Relaxed crystal structures

Ba3SrO4 (I4/mmm), relaxed in r2SCAN:
{"group": "I4/mmm", "cell": {"a": 5.451, "c": 10.927}, "sites": [["Sr", "2a", 0, 0, 0], ["Ba", "2b", 0, 0, 0.5], ["Ba", "4d", 0, 0.5, 0.25], ["O", "4c", 0, 0.5, 0], ["O", "4e", 0, 0, 0.2353]]}

BaSr3S4 (I4/mmm), relaxed in r2SCAN:
{"group": "I4/mmm", "cell": {"a": 6.155, "c": 12.278}, "sites": [["Ba", "2a", 0, 0, 0], ["Sr", "2b", 0, 0, 0.5], ["Sr", "4d", 0, 0.5, 0.25], ["S", "4c", 0, 0.5, 0], ["S", "4e", 0, 0, 0.2571]]}

BaSr4O5 (I4/mmm), relaxed in r2SCAN:
{"group": "I4/mmm", "cell": {"a": 3.713, "c": 26.228}, "sites": [["Ba", "2a", 0, 0, 0], ["Sr", "4e", 0, 0, 0.2013], ["Sr", "4e", 0, 0, 0.3963], ["O", "2b", 0, 0, 0.5], ["O", "4e", 0, 0, 0.1052], ["O", "4e", 0, 0, 0.2994]]}

Ba2InI3F2 (I4/mmm), relaxed in r2SCAN:
{"group": "I4/mmm", "cell": {"a": 4.702, "c": 25.022}, "sites": [["In", "2a", 0, 0, 0], ["Ba", "4e", 0, 0, 0.3027], ["F", "4d", 0, 0.5, 0.25], ["I", "2b", 0, 0, 0.5], ["I", "4e", 0, 0, 0.14]]}
